Relaxed structures: amorphous Fe57B20P13Co10

A learned potential made each cell by melting and quenching, and DFT then relaxed it at 0 K.

A cell of the glass, with its volume free (B19Co10Fe56P13), relaxed in r2SCAN:
98
Lattice="10.0728 0 0 0 10.0728 0 0 0 10.0728" pbc="T T T"
B 5.923 0.699 0.017
B 0.717 2.848 0.198
Fe 5.049 6.489 0.163
Co 2.333 6.884 0.176
Fe 3.979 10.031 0.545
Fe 8.808 3.171 0.746
Co 8.794 5.799 0.685
P 7.236 7.366 0.661
Fe 7.826 0.856 0.874
Fe 6.132 4.386 0.915
Fe 1.028 4.8 0.903
Fe 0.541 0.887 1.113
Fe 0.045 7.925 1.086
Fe 2.485 2.807 1.427
B 4.343 3.568 1.455
P 3.92 7.909 1.491
Fe 6.157 9.212 1.52
Fe 5.147 1.738 1.688
B 0.433 2.934 1.942
P 7.155 2.741 2.139
Fe 2 8.857 2.129
Fe 3.473 5.222 2.233
P 2.93 0.839 2.271
Fe 5.606 6.693 2.508
Fe 0.985 6.473 2.825
Co 8.27 7.397 2.777
Co 8.956 1.809 2.946
Fe 9.342 4.453 2.897
P 7.968 9.643 2.925
P 7.338 5.354 3.076
Fe 4.436 9.571 3.177
Fe 1.151 1.518 3.349
Fe 5.524 3.917 3.307
Fe 1.481 3.956 3.519
Fe 10.066 9.295 3.489
Fe 6.415 1.21 3.588
Fe 3.53 7.341 3.8
Fe 3.711 2.29 3.928
B 2.62 5.519 4.068
B 1.574 8.065 4.129
Fe 6.284 8.598 4.222
B 4.336 5.35 4.3
B 9.981 7.453 4.436
B 9.811 2.905 4.469
Fe 7.701 3.374 4.626
Fe 2.567 10.004 4.658
B 5.507 2.459 4.888
Fe 8.838 5.853 4.864
Fe 6.221 6.188 4.896
Fe 8.197 0.546 5.009
B 4.316 8.536 5.244
P 0.247 0.567 5.337
Co 1.382 6.307 5.389
Fe 8.331 8.221 5.413
Fe 5.18 0.333 5.463
Co 1.541 2.351 5.476
B 2.633 7.996 5.606
Fe 2.823 4.29 5.702
Co 0.761 8.644 5.938
Fe 5.216 4.131 5.957
Fe 0.124 4.322 5.983
Fe 3.952 6.481 6.332
Co 6.675 2.055 6.382
B 7.574 6.619 6.517
Fe 3.771 1.893 6.594
Fe 9.123 2.261 6.646
Fe 5.853 8.143 6.808
Fe 7.734 4.466 6.924
B 6.038 5.902 6.934
Fe 3.367 9.356 6.93
P 7.145 10.013 6.881
Fe 9.604 6.624 7.193
Fe 1.389 0.793 7.277
B 0.96 2.967 7.346
B 7.982 8.029 7.502
Fe 9.271 9.655 7.462
B 5.47 2.743 7.693
Fe 1.863 7.532 7.736
P 3.667 3.849 7.781
Fe 1.837 5.166 7.896
Fe 5.351 0.548 8.109
B 5.158 6.719 8.178
Fe 5.614 4.605 8.526
B 3.524 6.344 8.629
Fe 7.153 6.58 8.629
P 3.111 0.694 8.719
Fe 9.854 4.12 8.663
Fe 9.799 1.621 8.916
Fe 7.193 2.223 8.896
Co 2.105 2.659 8.891
Fe 4.105 8.378 8.937
Fe 7.128 9.179 9.149
P 7.73 4.493 9.275
P 0.345 6.392 9.303
Co 1.558 9.322 9.409
Fe 4.569 2.432 9.569
P 9.345 9.614 9.705
Fe 3.432 4.625 9.942

A cell of the glass, with its volume free (B21Co10Fe58P13), relaxed in r2SCAN:
102
Lattice="10.188 0 0 0 10.188 0 0 0 10.188" pbc="T T T"
Fe 8.365 1.812 0.016
Fe 4.341 7.69 0.289
Fe 5.493 0.059 0.458
Co 4.164 2.373 0.63
P 0.42 1.097 0.664
B 2.067 8.182 0.689
B 2.498 3.835 0.949
B 5.555 3.969 0.886
P 0.577 5.201 0.897
Fe 3.176 0.118 0.999
Fe 7.664 4.344 1.071
Fe 2.786 6.015 1.106
B 7.523 0.16 1.16
B 5.012 5.577 1.241
Co 6.472 7.017 1.276
Fe 0.032 3.111 1.435
Fe 6.47 2.102 1.595
Fe 8.511 8.529 1.719
Fe 0.88 9.513 1.841
P 8.251 6.28 2.198
Fe 0.673 6.996 2.244
P 5.224 8.634 2.2
Fe 8.923 0.956 2.312
Fe 2.112 2.112 2.259
B 8.451 2.916 2.264
Fe 4.106 3.983 2.361
Fe 2.972 8.277 2.52
Fe 1.617 4.486 2.831
Co 4.596 6.577 2.95
Fe 4.418 1.54 3.012
Fe 6.695 10.1 2.993
Fe 6.262 4.945 3.182
B 2.512 6.476 3.254
P 2.574 0.095 3.369
Fe 9.274 4.583 3.43
P 9.49 9.336 3.483
B 9.441 2.459 3.76
Fe 7.111 2.678 3.755
B 2.983 3.061 3.947
Fe 6.758 7.652 3.884
Co 0.611 0.848 3.993
Fe 9.185 7.121 4.059
Fe 4.461 9.427 4.316
Fe 3.392 5.006 4.436
Fe 1.309 8.495 4.432
Fe 1.126 5.993 4.718
Fe 8.24 0.868 4.813
P 5.791 0.993 4.764
Co 1.004 3.405 4.942
Fe 4.891 3.091 4.977
Co 3.349 7.352 4.998
B 6.589 4.138 5.136
Co 7.768 5.699 5.333
Fe 2.836 1.358 5.358
Fe 5.299 5.772 5.501
Fe 8.512 3.309 5.564
B 9.707 5.028 5.552
Co 9.305 9.148 5.601
B 2.988 3.463 5.696
B 7.958 7.614 5.831
Fe 6.769 9.348 5.778
Fe 0.077 1.399 6.176
P 5.05 8.033 6.16
Fe 9.93 6.919 6.365
P 1.91 7.413 6.586
Fe 5.942 1.717 6.855
B 4.149 2.84 6.901
Fe 2.901 5.298 6.87
P 10.175 3.549 7.12
Fe 3.282 9.238 7.104
Fe 6.344 4.132 7.215
Co 6.53 6.768 7.335
P 1.943 0.784 7.449
Fe 2.068 2.954 7.4
Fe 0.585 9.15 7.38
Fe 8.292 0.262 7.479
Fe 8.588 5.253 7.531
B 4.859 5.505 7.701
Fe 8.189 2.633 7.868
Fe 8.498 8.036 7.897
Fe 5.495 8.983 8.263
Fe 4.028 1.203 8.554
Fe 0.043 1.446 8.614
Co 4.083 3.801 8.649
P 0.185 6.425 8.561
B 4.949 7.028 8.599
P 6.548 0.782 8.766
Fe 2.426 7.438 8.907
B 9.551 9.682 8.969
B 3.799 5.848 9.107
B 7.675 4.252 9.16
Fe 1.97 4.87 9.254
B 3.737 9.362 9.302
Fe 6.127 2.857 9.435
Fe 9.78 4.139 9.359
B 6.516 7.492 9.394
Fe 1.642 9.849 9.46
Fe 5.945 5.391 9.556
Fe 7.673 9.195 9.74
Fe 2.065 2.361 9.76
Fe 8.319 6.389 9.829
Fe 0.015 8.137 10.108

A cell of the glass, with its volume free (B19Co10Fe56P13), relaxed in r2SCAN:
98
Lattice="10.0751 0 0 0 10.0751 0 0 0 10.0751" pbc="T T T"
Fe 3.782 6.765 0.027
P 1.151 9.85 0.005
Fe 5.692 4.692 0.24
Fe 6.333 2.314 0.398
Fe 0.576 7.632 0.531
Fe 9.481 3.755 0.739
Fe 3.755 1.242 0.787
P 7.485 0.434 0.889
Fe 1.506 5.352 0.854
Fe 7.767 8.19 1.037
Fe 2.89 9.014 1.026
Fe 1.937 3.041 1.18
B 4.537 3.083 1.241
Co 9.58 0.092 1.344
B 7.46 4.159 1.348
B 0.125 1.959 1.406
Fe 9.015 6.055 1.379
Fe 5.527 9.378 1.355
Fe 3.784 4.987 1.672
Fe 6.251 6.311 1.817
P 2.363 7.028 2.009
Fe 8.157 2.172 2.198
Fe 1.794 0.835 2.348
B 0.367 4.618 2.444
P 9.59 8.396 2.573
B 3.813 9.926 2.586
Fe 5.527 1.377 2.704
Fe 5.915 3.803 2.716
B 6.333 8.139 2.747
Co 4.226 7.734 2.781
Fe 3.451 2.831 3.032
Fe 8.475 4.506 3.166
Fe 0.374 2.66 3.304
Fe 7.477 9.827 3.254
Fe 0.548 6.579 3.466
Co 8.038 7.237 3.527
B 5.245 9.38 3.533
Fe 2.145 4.794 3.578
Fe 1.94 8.856 3.669
Fe 4.357 5.56 3.893
P 6.711 5.481 4.08
B 0.191 4.614 4.246
B 2.667 6.869 4.162
P 8.773 1.353 4.283
Co 3.824 0.697 4.44
B 4.938 2.634 4.393
Fe 6.945 2.5 4.584
P 2.006 1.813 4.666
Fe 5.842 7.432 4.656
Fe 9.706 8.935 4.787
Fe 3.826 8.364 5.245
Fe 6.18 0.104 5.303
Co 9.224 3.366 5.362
Fe 3.278 3.552 5.378
Fe 9.14 5.959 5.542
P 7.649 8.254 5.52
Fe 0.221 1.087 5.731
Fe 5.485 4.484 5.694
Fe 1.325 7.352 5.977
Fe 3.424 6.098 6.072
Fe 2.008 9.73 6.147
Co 5.038 2.044 6.317
P 7.524 4.126 6.259
Fe 1.116 4.786 6.257
P 4.115 0.128 6.694
Fe 8.181 0.002 6.95
Fe 6.911 6.312 6.939
B 0.101 9.433 6.882
Co 9.094 7.806 7.055
Fe 5.654 8.415 7.094
P 0.073 2.783 7.19
Co 2.497 2.356 7.339
B 4.347 3.596 7.359
B 2.866 4.452 7.363
P 6.691 1.423 7.62
B 0.121 6.272 7.689
Fe 3.415 7.87 7.807
Fe 6.327 3.572 8.068
Fe 8.865 4.507 8.071
Fe 4.783 5.624 8.07
Fe 0.612 0.909 8.216
B 7.483 8.298 8.164
Co 1.07 8.314 8.287
Fe 2.02 5.951 8.445
Co 2.859 0.118 8.627
Fe 4.634 1.752 8.7
B 6.928 5.435 8.826
Fe 1.067 3.6 9.006
Fe 8.584 2.05 9.132
Fe 8.547 6.768 9.135
Fe 9.074 9.359 9.112
Fe 6.607 9.865 9.09
B 2.42 1.993 9.372
Fe 3.546 3.916 9.41
B 0.122 5.554 9.443
Fe 6.134 7.265 9.45
P 4.555 9.105 9.46
B 7.608 4.005 9.697

A cell of the glass, with its volume free (B21Co10Fe58P13), relaxed in r2SCAN:
102
Lattice="10.1862 0 0 0 10.1862 0 0 0 10.1862" pbc="T T T"
P 4.654 1.279 0.002
Fe 4.221 5.305 0.028
B 9.719 8.648 0.101
Fe 8.118 0.014 0.185
Fe 7.63 7.713 0.216
B 6.489 5.475 0.295
B 2.148 6.221 0.735
P 1.698 2.095 0.8
Fe 7.959 3.941 0.825
Fe 1.564 4.364 0.929
Fe 2.862 0.068 1.031
Fe 9.684 6.509 0.963
Fe 0.296 0.332 1.081
Fe 5.478 9.5 1.063
Co 6.435 1.649 1.203
Fe 1.262 8.174 1.275
Fe 5.244 6.965 1.475
Fe 3.857 2.776 1.719
B 8.525 1.086 1.873
B 3.152 7.094 1.949
B 3.895 8.659 1.89
Fe 10.046 2.589 1.972
Fe 5.796 4.29 2.009
Co 7.56 5.985 2.175
Fe 8.982 8.927 2.152
Co 3.528 5.159 2.362
P 6.787 8.079 2.531
Fe 9.546 4.702 2.715
Co 1.332 6.283 2.763
B 0.995 9.651 2.788
Fe 1.976 1.445 2.994
Fe 7.843 2.664 3.007
Fe 7.003 0.072 3.158
Fe 4.296 0.526 3.152
P 5.703 2.31 3.273
Co 2.624 8.531 3.337
Fe 1.503 3.872 3.46
Fe 9.704 0.737 3.561
Fe 5.694 5.955 3.842
B 3.462 6.778 3.776
P 9.492 6.322 4.114
Co 0.132 8.333 4.123
Fe 5.08 8.522 4.095
Fe 3.706 3.342 4.161
B 2.778 5.239 4.21
P 9.649 2.899 4.313
Fe 7.694 4.627 4.612
Fe 7.641 7.448 4.562
P 8.531 9.449 4.632
Fe 1.726 10.058 4.768
B 3.08 1.403 4.937
B 5.877 0.059 5.074
Fe 1.561 6.619 5.111
B 3.971 10.078 5.157
Fe 7.702 1.44 5.277
P 5.626 4.033 5.409
Fe 5.082 1.81 5.483
Co 10.092 4.709 5.498
Fe 4.141 5.872 5.647
Fe 1.226 2.26 5.733
Fe 3.284 8.142 5.811
Co 9.956 0.162 5.994
P 5.856 7.462 5.994
Fe 2.292 4.463 6.114
B 3.307 2.578 6.212
Fe 7.473 9.296 6.513
Fe 9.045 6.726 6.628
B 6.353 0.877 6.805
Fe 6.599 5.457 6.792
Fe 0.862 8.24 6.782
Fe 5.027 9.473 6.831
Fe 2.468 0.03 6.997
P 8.518 4.27 6.957
B 0.895 5.867 6.998
B 2.473 6.603 7.047
Fe 6.747 2.854 7.312
B 2.479 3.071 7.643
Fe 4.467 4.209 7.646
Fe 8.541 1.062 7.792
B 0.362 10.107 7.764
Fe 4.428 1.689 7.88
Fe 0.419 3.931 7.919
Fe 4.396 6.771 7.927
Co 6.758 7.555 8.028
B 2.697 8.157 7.968
Fe 8.966 8.672 8.295
Fe 2.334 5.18 8.631
Fe 1.41 1.486 8.665
B 5.946 5.53 8.782
Fe 6.408 10.054 8.787
Fe 8.137 5.765 8.916
Fe 0.59 6.843 9.023
Fe 3.808 9.74 8.973
Co 1.363 9.14 9.212
B 9.882 0.166 9.311
P 7.47 2.18 9.487
Fe 3.162 3.011 9.556
P 5.431 7.989 9.624
Fe 5.671 3.503 9.764
Fe 9.665 2.263 9.859
P 9.822 4.559 9.945
Fe 3.26 7.679 10.028
